Relaxed structures: Fd-3m Mg2GeO4(111) on Pn-3m Cu2O(111)

2 cells of Mg2GeO4(111) on 2 of Cu2O(111), with [1-10] along [10-1]; the film is strained by +3.1% and +3.1% in the plane and −1.6% along its normal. The learned potential PET-MAD placed the film on the substrate, for up to three pairs of terminations. DFT then relaxed up to 6 Å on each side of the interface, with the rest of the substrate held and the rest of the film rigid, and the same atoms of each slab alone.

The strained slab of Fd-3m Mg2GeO4(111) alone (16 Ge, 32 Mg and 64 O atoms), relaxed in r2SCAN+rVV10:
112
Lattice="5.996 0 0 0 10.3853 0 0 0 32" pbc="T T F"
O 2.129 0.623 6.567
O 1.033 7.703 6.661
O 2.86 3.458 6.825
O 5.558 5.168 7.065
O 4.189 7.691 7.094
Mg 1.117 9.546 7.06
Ge 2.243 2.033 7.503
Ge 5.772 6.902 7.465
Mg 3.266 5.058 7.772
O 0.445 2.285 8.087
Ge 0.073 3.989 8.352
Ge 3.402 8.367 8.582
O 1.864 9.274 8.929
O 1.617 4.502 9.054
O 4.719 9.444 9.097
O 2.967 1.672 9.17
O 4.549 4.253 9.218
O 3.122 6.723 9.188
O 0.013 6.848 9.249
Mg 4.494 0.71 10.187
Mg 3.025 3.396 10.244
Mg 0.141 8.583 10.231
Mg 1.665 0.652 10.269
Mg 1.606 6.026 10.294
Mg 4.556 5.932 10.373
O 1.515 2.487 11.386
O 4.612 2.459 11.393
O 3.059 5.081 11.447
O 0.112 10.311 11.373
O 0.087 5.07 11.477
O 1.601 7.739 11.457
O 4.564 7.724 11.463
O 3.096 10.255 11.451
Ge 0.066 3.352 11.996
Ge 3.092 8.553 12.025
Mg 3.081 1.643 12.603
Mg 0.083 6.836 12.603
Ge 3.087 5.101 13.198
Ge 0.089 10.294 13.198
O 1.565 0.781 13.762
O 4.611 0.758 13.776
O 0.075 3.379 13.797
O 3.068 3.386 13.764
O 1.613 5.95 13.776
O 4.563 5.974 13.762
O 0.07 8.579 13.764
O 3.074 8.571 13.797
Mg 1.582 2.508 14.938
Mg 4.581 2.506 14.938
Mg 0.082 5.105 14.939
Mg 1.583 7.699 14.938
Mg 4.58 7.7 14.938
Mg 3.08 10.297 14.939
O 0.094 1.629 16.113
O 3.088 1.638 16.078
O 1.599 4.235 16.111
O 4.547 4.257 16.099
O 0.09 6.831 16.078
O 3.092 6.822 16.113
O 1.549 9.45 16.099
O 4.597 9.427 16.111
Ge 3.075 5.107 16.678
Ge 0.077 10.3 16.678
Mg 0.083 3.374 17.274
Mg 3.081 8.566 17.274
Ge 3.087 1.639 17.869
Ge 0.089 6.832 17.869
O 1.613 2.489 18.447
O 4.563 2.512 18.433
O 0.07 5.117 18.435
O 1.565 7.705 18.433
O 4.611 7.681 18.447
O 3.068 10.31 18.435
O 3.074 5.109 18.468
O 0.075 10.302 18.468
Mg 0.082 1.643 19.61
Mg 1.583 4.237 19.609
Mg 4.58 4.239 19.61
Mg 3.08 6.835 19.61
Mg 1.582 9.431 19.61
Mg 4.581 9.43 19.609
O 0.08 3.375 20.707
O 1.585 5.975 20.742
O 0.083 8.567 20.725
O 4.571 5.973 20.751
O 3.08 8.563 20.762
O 1.6 0.778 20.865
O 4.553 0.78 20.86
O 3.081 3.335 20.863
Ge 0.08 6.83 21.298
Ge 3.077 1.641 21.401
Mg 3.078 5.252 22.026
Mg 0.08 10.149 21.974
Ge 0.076 3.437 22.488
Ge 3.077 8.531 22.556
O 0.087 6.869 23.011
O 0.076 1.753 23.097
O 1.51 4.244 23.114
O 4.639 4.242 23.12
O 3.077 6.914 23.242
O 1.64 9.393 23.166
O 4.516 9.393 23.165
O 3.075 1.651 23.331
Mg 1.465 0.732 24.134
Mg 4.687 0.732 24.134
Mg 3.073 3.537 24.11
Mg 1.529 6.003 24.499
Mg 4.588 6.012 24.52
Mg 0.076 8.522 24.481
O 3.06 5.03 25.206
O 0.078 10.377 25.179
O 0.065 6.859 25.434
